Relaxed surfaces of In2BiSb (I-42d)

Miller indices refer to the conventional cell with roughly a = 6.7 Å, c = 13.5 Å. A slab's termination, or an adsorbate's site, needn't be the most stable one. Unless it was free, the lattice is the bulk crystal's, which may come from another functional.

A (102) slab (10 Bi, 20 In and 10 Sb atoms), relaxed in r2SCAN+rVV10:
40
Lattice="6.6192 0 0 0 18.711 0 0 0 23.8986" pbc="T T F"
Bi 0.134 0 6.946
Bi 0.104 14.018 6.928
Sb 0.111 4.692 7.028
Sb 0.08 9.359 7.009
In 5.339 2.373 7.811
In 5.367 7.017 7.833
In 5.304 16.374 7.831
In 5.324 11.664 7.855
In 1.47 9.411 9.487
In 1.525 14.025 9.482
In 1.461 18.646 9.548
Bi 3.126 2.329 9.637
In 1.407 4.679 9.557
Bi 3.13 7.024 9.631
Sb 3.152 11.696 9.63
Sb 3.15 16.357 9.628
In 4.886 2.333 11.949
In 4.787 11.689 11.949
Bi 6.536 14.022 11.93
In 4.832 16.386 11.917
Sb 6.499 18.698 11.928
Sb 6.499 4.68 11.971
In 4.832 6.992 11.981
Bi 6.536 9.356 11.968
Bi 3.126 2.338 14.262
Sb 3.15 7.021 14.27
Sb 3.152 11.682 14.268
Bi 3.13 16.354 14.267
In 1.407 18.699 14.341
In 1.461 4.732 14.351
In 1.525 9.353 14.417
In 1.47 13.967 14.412
In 5.324 11.714 16.043
In 5.339 2.294 16.087
In 5.304 7.004 16.068
In 5.367 16.361 16.065
Sb 0.08 14.019 16.889
Sb 0.111 18.686 16.871
Bi 0.134 4.667 16.953
Bi 0.104 9.36 16.97

A (110) slab (6 Bi, 12 In and 6 Sb atoms), relaxed in r2SCAN+rVV10:
24
Lattice="8.1005 0 0 -2.6918 7.6402 0 0 0 26.2443" pbc="T T F"
Bi 1.457 7.576 6.914
Sb -1.297 3.78 6.977
In 4.371 2.663 7.876
In -1.044 6.45 7.857
In -0.072 2.969 9.403
In 2.544 6.741 9.486
Bi 7.975 0.078 9.733
Sb 2.6 3.899 9.678
Sb 3.971 0.062 11.861
Bi 6.688 3.87 11.857
In 3.944 2.903 11.995
In -1.393 6.768 12.102
In 2.657 6.768 14.143
In -0.106 2.903 14.249
Sb 8.021 0.062 14.383
Bi 2.638 3.87 14.387
Bi 3.925 0.078 16.511
Sb 6.651 3.899 16.567
In 3.979 2.969 16.842
In -1.507 6.741 16.758
In 0.321 2.663 18.369
In 3.007 6.45 18.388
Sb 2.753 3.78 19.267
Bi -2.594 7.576 19.33

A (312) slab (12 Bi, 24 In and 12 Sb atoms), relaxed in r2SCAN+rVV10 with the first 16 atoms held:
48
Lattice="8.1005 0 0 -2.7169 17.9198 0 0 0 24.9898" pbc="T T F"
Sb 1.346 2.035 11.221
Bi 2.692 6.515 11.221
Bi 4.038 10.995 11.221
Sb 5.384 15.475 11.221
In 6.769 2.842 11.667
In -0.033 7.38 11.702
In 2.706 16.238 11.738
In 1.313 11.816 11.773
Bi 5.396 0.812 13.217
Bi 6.742 5.292 13.217
Sb -0.013 9.772 13.217
Sb 1.333 14.252 13.217
In 2.671 1.677 13.698
In 5.411 10.536 13.733
In -1.344 15.059 13.662
In 4.017 6.114 13.769
Bi 0.368 0.727 7.002
Bi 1.216 3.665 6.976
Sb 3.825 12.556 7.035
Sb 3.033 9.767 7.07
In 5.89 0.823 8.245
In 1.701 13.937 8.225
In 7.148 5.031 8.268
In 0.509 9.745 8.284
Sb 6.782 7.725 9.13
Bi 1.321 16.68 9.154
Sb 5.184 3.324 9.311
Bi -0.325 12.267 9.367
In 2.419 4.077 9.632
In 3.98 8.624 9.56
In 4.972 13.158 9.604
In -1.548 17.609 9.658
Sb 3.915 8.601 15.143
Bi -1.541 17.587 15.133
Sb 2.657 4.063 15.172
Bi 5.372 13.012 15.201
In 1.17 9.412 15.786
In 2.663 13.936 15.785
In 6.494 0.489 15.904
In 0.025 4.902 15.857
In 5.61 7.188 16.906
In 0.212 16.167 16.934
In 4.84 4.428 16.951
In -0.512 13.397 17.054
Sb 7.012 2.786 17.461
Bi 1.733 11.7 17.49
Sb 2.929 16.241 17.48
Bi 0.279 7.295 17.556

A (116) slab (12 Bi, 24 In and 12 Sb atoms), relaxed in r2SCAN+rVV10 with the first 16 atoms held:
48
Lattice="9.3609 0 0 0 15.5201 0 0 0 24.9455" pbc="T T F"
Sb 0 2.816 11.218
Bi 4.68 2.816 11.218
Sb 2.34 10.577 11.218
Bi 7.021 10.577 11.218
In 9.319 5.6 11.734
In 4.722 5.675 11.698
In 2.382 13.36 11.734
In 6.979 13.436 11.698
Bi 2.34 6.342 13.212
Sb 7.021 6.342 13.212
Bi 0 14.102 13.212
Sb 4.68 14.102 13.212
In 0.042 1.441 13.692
In 4.639 1.366 13.728
In 7.062 9.126 13.728
In 2.299 9.201 13.692
Bi 6.126 3.397 6.987
Bi 5.575 11.157 6.987
Sb 3.14 3.427 7.06
Sb 8.561 11.187 7.06
In 6.863 5.889 8.208
In 4.838 13.649 8.208
In 2.501 5.846 8.288
In 9.2 13.606 8.288
Bi 9.358 7.06 9.154
Bi 2.343 14.82 9.154
Sb 4.687 7.277 9.312
Sb 7.015 15.037 9.312
In 2.347 2.319 9.602
In 7.02 2.379 9.627
In 4.681 10.139 9.627
In 9.354 10.079 9.602
Bi 6.992 2.281 15.137
Bi 4.709 10.041 15.137
Sb 2.356 2.121 15.166
Sb 9.345 9.881 15.166
In 2.328 4.894 15.839
In 6.997 5.2 15.823
In 0.012 12.654 15.839
In 4.704 12.96 15.823
In 7.892 0.169 16.879
In 3.809 7.929 16.879
In 1.389 0.145 16.971
In 0.951 7.905 16.971
Sb 4.68 5.357 17.427
Sb 7.021 13.117 17.427
Bi 9.314 5.3 17.555
Bi 2.387 13.06 17.555

A (112) slab (12 Bi, 24 In and 12 Sb atoms), relaxed in r2SCAN+rVV10 with the first 24 atoms held:
48
Lattice="12.3792 0 0 1.7778 12.2509 0 0 0 25.9203" pbc="T T F"
In 2.695 0.525 11.05
In 10.592 2.002 11.05
In 6.14 3.57 11.118
In 1.783 5.155 11.118
In 9.774 6.65 11.05
In 5.291 8.127 11.05
In 13.219 9.695 11.118
In 8.862 11.281 11.118
Sb 5.301 1.027 12.039
Bi 0.881 2.559 12.039
Bi 8.84 4.09 12.039
Sb 4.42 5.621 12.039
Sb 12.379 7.153 12.039
Bi 7.959 8.684 12.039
Bi 3.539 10.215 12.039
Sb 11.499 11.747 12.039
In 5.283 0.984 14.87
In 0.832 2.552 14.938
In 8.854 4.138 14.938
In 4.465 5.633 14.87
In 12.361 7.11 14.87
In 7.91 8.677 14.938
In 3.553 10.263 14.938
In 11.544 11.758 14.87
In 7.791 1.484 8.141
In 7.28 5.909 8.14
In 2.518 7.605 8.146
In 1.957 12.011 8.141
Sb 2.759 0.857 8.186
Sb 10.62 1.965 8.172
Bi 5.705 3.505 8.177
Bi 2.054 4.737 8.211
In 11.524 4.685 8.172
Sb 9.875 6.976 8.187
Sb 5.344 8.114 8.172
Bi 12.782 9.59 8.176
In 6.224 10.842 8.161
Bi 9.123 10.873 8.194
Sb 14.137 12.225 15.933
Sb 11.464 4.63 15.953
Sb 7.122 6.151 15.967
Bi 2.627 7.685 16.03
Bi 10.628 9.163 16.041
Sb 6.193 10.73 15.993
Bi 7.952 1.526 16.079
Bi 3.528 3.085 16.094
In 13.341 9.805 17.445
In 9.695 6.513 17.485

A (100) slab (8 Bi, 16 In and 8 Sb atoms), relaxed in r2SCAN+rVV10 with the first 12 atoms held:
32
Lattice="6.6192 0 0 0 13.223 0 0 0 27.7571" pbc="T T F"
Sb 3.31 0 12.194
Sb 0 3.306 12.194
Bi 3.31 6.612 12.194
Bi 0 9.917 12.194
In 4.964 1.653 13.79
In 1.596 4.959 13.849
In 1.714 11.57 13.849
In 4.964 8.264 13.908
Bi 0 0 15.504
Bi 3.31 3.306 15.504
Sb 0 6.612 15.504
Sb 3.31 9.917 15.504
Bi 6.308 0.326 8.742
Bi 3.621 2.98 8.742
In 1.673 4.959 8.67
In 1.637 11.569 8.67
Sb 6.366 6.853 8.774
Sb 3.563 9.676 8.774
In 5.013 4.947 10.512
In 1.655 8.264 10.457
In 4.916 11.582 10.512
In 1.655 1.653 10.567
In 1.655 8.264 17.139
In 1.655 1.653 17.234
In 5.003 4.988 17.187
In 4.926 11.54 17.187
Sb 0.25 3.567 18.921
Sb 3.06 12.962 18.921
In 4.964 1.653 18.964
Bi 2.992 6.304 18.957
Bi 0.317 10.224 18.957
In 4.964 8.264 19.079

A (101) slab (12 Bi, 24 In and 12 Sb atoms), relaxed in r2SCAN+rVV10 with the first 26 atoms held:
48
Lattice="6.6192 0 0 0 14.7872 0 0 0 32.217" pbc="T T F"
Sb 0 1.475 11.669
Sb 3.31 8.868 11.669
In 1.655 6.676 12.357
In 4.964 14.069 12.357
Bi 3.31 4.431 13.149
Bi 0 11.824 13.149
In 1.596 2.212 13.889
In 4.906 9.606 13.889
Bi 0 7.387 14.629
Bi 3.31 14.78 14.629
In 4.964 5.142 15.421
In 1.655 12.535 15.421
Sb 0 2.949 16.108
Sb 3.31 10.343 16.108
In 5.023 0.73 16.848
In 1.714 8.124 16.848
Sb 3.31 5.905 17.588
Sb 0 13.299 17.588
In 1.655 3.713 18.276
In 4.964 11.106 18.276
Bi 3.31 1.468 19.068
Bi 0 8.861 19.068
In 4.906 6.643 19.808
In 1.596 14.036 19.808
Bi 0 4.424 20.548
Bi 3.31 11.817 20.548
Bi 6.054 0.616 7.413
In 0.868 3.753 7.81
Bi 3.866 2.6 8.39
Bi 0.222 10.359 8.367
In 5.378 12.858 8.648
In 1.675 0.819 9.455
In 5.445 8.347 9.905
Sb 0.149 5.848 10.062
Sb 3.146 13.299 10.275
In 5.009 3.702 10.89
In 1.607 11.002 10.87
In 4.861 2.246 21.417
In 1.676 9.586 21.359
Sb 6.402 14.723 21.928
Sb 3.515 7.464 22.181
In 2.171 4.956 22.409
In 4.989 12.392 22.866
In 6.467 7.589 23.372
In 2.029 0.357 23.55
Sb 3.432 2.834 23.816
Sb 0.513 10.685 23.778
Bi 2.68 12.566 24.781
